Relaxed point defects in HfTaC2 (I41/amd)

Each is one defect in a periodic cell, named by the atoms that it adds and removes. Nearby atoms may have rearranged, and its site needn't be the most stable one. Unless it was free, the lattice is the bulk crystal's, which may come from another functional.

Cu in place of one Hf atom (C40CuHf19Ta20), relaxed in r2SCAN:
80
Lattice="-9.0756 4.5378 0 -4.5378 -9.0756 0 -9.0756 -4.5378 9.1021" pbc="T T T"
Ta -6.765 -7.891 1.131
C -11.346 -5.673 1.112
Hf -9.091 -5.655 1.144
C -6.808 -5.666 1.104
Ta -11.405 -3.354 1.129
Ta -6.73 -3.439 1.131
C -11.34 -1.126 1.092
Hf -9.049 -1.146 1.126
C -6.797 -1.125 1.109
Hf -4.522 -1.099 1.129
C -2.268 -1.127 1.113
Ta -11.395 1.085 1.125
Ta -6.804 1.135 1.13
Hf -9.09 3.382 1.13
C -9.078 -7.926 1.157
C -13.609 -3.438 1.158
C -9.076 -3.399 1.156
C -4.533 -3.372 1.16
C -9.067 1.131 1.154
Cu -4.675 -5.954 1.488
C -9.07 -10.202 3.434
C -11.343 -7.937 3.387
Ta -9.062 -7.92 3.41
C -6.801 -7.933 3.395
Hf -15.884 -5.673 3.396
C -13.617 -5.671 3.435
Hf -11.354 -5.665 3.407
C -9.072 -5.664 3.435
Hf -6.783 -5.662 3.393
Ta -13.615 -3.392 3.4
C -11.352 -3.398 3.384
Ta -9.074 -3.403 3.381
C -6.798 -3.407 3.383
Ta -4.533 -3.423 3.365
Hf -11.376 -1.133 3.365
C -9.08 -1.132 3.418
Hf -6.789 -1.136 3.393
C -11.348 1.13 3.383
Ta -9.088 1.119 3.391
C -13.614 -1.12 3.521
Ta -9.078 -1.136 5.64
C -11.344 -10.209 5.695
Hf -15.881 -7.948 5.684
C -13.611 -7.937 5.651
Hf -11.348 -7.946 5.688
C -9.075 -7.939 5.664
Ta -18.151 -5.675 5.693
C -15.881 -5.671 5.707
Ta -13.606 -5.683 5.695
C -11.344 -5.668 5.704
Ta -9.081 -5.661 5.687
Hf -15.877 -3.399 5.689
C -13.61 -3.405 5.671
Hf -11.342 -3.391 5.687
C -9.075 -3.401 5.657
Hf -6.806 -3.395 5.685
C -15.883 -1.128 5.717
Ta -13.608 -1.122 5.718
C -11.342 -1.13 5.703
C -13.612 1.137 5.671
C -13.609 -10.203 7.854
C -18.14 -5.675 7.932
C -13.611 -5.669 7.936
C -9.072 -5.666 7.939
C -13.616 -1.127 7.94
Hf -13.617 -12.438 7.986
Ta -15.82 -10.193 7.999
Ta -11.391 -10.204 7.994
Hf -13.603 -7.972 7.995
C -20.429 -7.934 7.983
Hf -18.149 -7.935 7.988
C -15.869 -7.94 7.981
C -11.348 -7.939 7.979
Ta -15.856 -5.691 7.966
Ta -11.342 -5.673 7.972
Hf -18.158 -3.416 7.965
C -15.88 -3.397 7.981
Hf -13.6 -3.385 7.976
C -11.336 -3.393 7.986
Ta -15.913 -1.113 7.974

Cu in place of one Ta atom (C40CuHf20Ta19), relaxed in r2SCAN:
80
Lattice="-9.0756 4.5378 0 -4.5378 -9.0756 0 -9.0756 -4.5378 9.1021" pbc="T T T"
Hf -13.61 -5.655 1.148
C -11.347 -5.665 1.126
C -6.788 -5.674 1.127
C -13.598 -3.401 1.094
Ta -6.775 -3.409 1.143
C -11.341 -1.137 1.124
Hf -9.073 -1.146 1.143
C -6.8 -1.129 1.121
C -2.261 -1.131 1.12
Ta -11.341 1.134 1.147
C -9.082 -7.933 1.174
Ta -6.764 -7.93 1.157
Hf -9.069 -5.664 1.159
Hf -4.524 -5.691 1.17
Ta -11.372 -3.398 1.172
C -9.054 -3.401 1.16
C -4.532 -3.398 1.158
Hf -4.529 -1.119 1.15
C -9.069 1.136 1.159
Ta -6.831 1.146 1.153
Cu -13.933 -3.678 3.162
C -9.073 -10.196 3.441
C -11.337 -7.931 3.397
Ta -9.085 -7.913 3.422
C -6.916 -7.935 3.384
Hf -15.866 -5.651 3.421
C -9.065 -5.665 3.436
Hf -6.751 -5.692 3.422
Hf -11.377 -5.633 3.419
C -11.201 -3.395 3.374
Ta -9.035 -3.426 3.413
C -6.789 -3.398 3.395
Ta -4.506 -3.374 3.418
Hf -11.366 -1.169 3.419
C -9.067 -1.127 3.439
Hf -6.801 -1.126 3.418
C -11.337 1.137 3.402
Ta -9.103 1.124 3.414
C -13.612 -5.774 3.457
C -13.598 -1 3.467
C -11.338 -10.202 5.715
C -18.14 -7.919 5.674
Hf -15.876 -7.938 5.689
C -13.611 -7.949 5.671
Hf -11.356 -7.927 5.691
C -9.07 -7.935 5.678
C -15.876 -5.658 5.713
C -11.345 -5.66 5.707
Ta -9.068 -5.671 5.675
Ta -18.137 -5.644 5.694
Ta -13.608 -5.61 5.68
Hf -15.844 -3.393 5.676
C -13.604 -3.391 5.745
Hf -11.367 -3.399 5.657
C -9.064 -3.396 5.666
Hf -6.78 -3.403 5.683
Ta -13.599 -1.177 5.673
Ta -9.077 -1.151 5.68
C -15.866 -1.135 5.711
C -11.34 -1.136 5.712
C -13.604 -10.205 7.944
C -18.145 -5.669 7.948
C -13.608 -5.669 7.949
C -9.071 -5.671 7.942
Hf -9.072 -3.405 7.936
Ta -15.876 -10.221 7.966
Ta -11.346 -10.214 7.967
C -20.411 -7.939 7.985
Hf -18.143 -7.942 7.968
C -15.874 -7.935 7.989
Hf -13.606 -7.939 7.966
C -11.341 -7.936 7.988
Ta -15.871 -5.661 7.97
Ta -11.342 -5.654 7.964
Hf -18.148 -3.395 7.965
C -15.88 -3.397 7.995
Hf -13.607 -3.394 8.011
C -11.338 -3.398 7.99
Ta -15.873 -1.129 7.967
C -13.606 -1.128 7.956

Cu in place of one C atom (C39CuHf20Ta20), relaxed in r2SCAN:
80
Lattice="-9.0756 4.5378 0 -4.5378 -9.0756 0 -9.0756 -4.5378 9.1021" pbc="T T T"
Ta -6.982 -7.932 1.131
C -11.334 -5.675 1.117
Hf -9.072 -5.67 1.131
C -6.811 -5.667 1.118
Hf -4.531 -5.535 1.129
Ta -11.162 -3.406 1.129
Ta -6.827 -3.404 1.141
C -11.328 -1.128 1.117
Hf -9.064 -1.117 1.139
C -6.803 -1.134 1.118
Hf -4.542 -1.149 1.138
C -2.278 -1.139 1.116
Ta -11.341 1.135 1.132
Ta -6.779 1.138 1.14
Hf -9.077 3.268 1.127
C -9.102 -7.941 1.156
Cu -13.61 -3.403 1.189
C -9.042 -3.399 1.153
C -4.531 -3.389 1.158
C -9.075 1.124 1.16
C -9.077 -10.209 3.44
Ta -13.613 -7.933 3.433
C -11.346 -7.943 3.398
Ta -9.072 -7.924 3.438
C -6.821 -7.943 3.412
Hf -15.874 -5.658 3.401
C -13.609 -5.681 3.444
Hf -11.352 -5.657 3.401
C -9.073 -5.673 3.437
Hf -6.794 -5.684 3.402
C -11.326 -3.4 3.406
Ta -9.075 -3.414 3.44
C -6.798 -3.399 3.393
Ta -4.53 -3.417 3.436
C -13.612 -1.121 3.445
Hf -11.344 -1.146 3.401
C -9.067 -1.128 3.435
Hf -6.802 -1.133 3.412
C -11.341 1.137 3.397
Ta -13.61 -3.397 3.591
Ta -13.601 -10.181 5.68
C -11.338 -10.205 5.705
Hf -15.88 -7.94 5.69
C -13.61 -7.941 5.672
Hf -11.339 -7.939 5.688
C -9.079 -7.942 5.674
Ta -18.152 -5.671 5.686
C -15.883 -5.673 5.711
Ta -13.611 -5.7 5.692
C -11.342 -5.676 5.708
Ta -9.081 -5.691 5.688
Hf -15.898 -3.4 5.699
C -13.614 -3.401 5.695
Hf -11.337 -3.4 5.689
C -9.067 -3.403 5.654
Hf -6.792 -3.403 5.676
C -15.878 -1.132 5.709
Ta -13.605 -1.109 5.693
C -11.343 -1.126 5.709
C -13.605 1.139 5.668
Hf -9.071 -3.403 7.821
C -13.614 -10.201 7.941
Hf -18.135 -7.945 7.939
Hf -13.606 -7.932 7.947
C -18.135 -5.672 7.941
C -13.622 -5.671 7.946
C -9.067 -5.68 7.939
Hf -18.154 -3.408 7.945
Hf -13.623 -3.395 7.944
C -13.613 -1.13 7.938
Ta -15.856 -10.227 7.977
Ta -11.356 -10.233 7.978
C -20.404 -7.934 7.971
C -15.876 -7.929 7.981
C -11.343 -7.941 7.985
Ta -15.879 -5.673 7.97
Ta -11.335 -5.646 7.979
C -15.884 -3.412 7.986
C -11.353 -3.406 7.977
Ta -15.9 -1.11 7.978
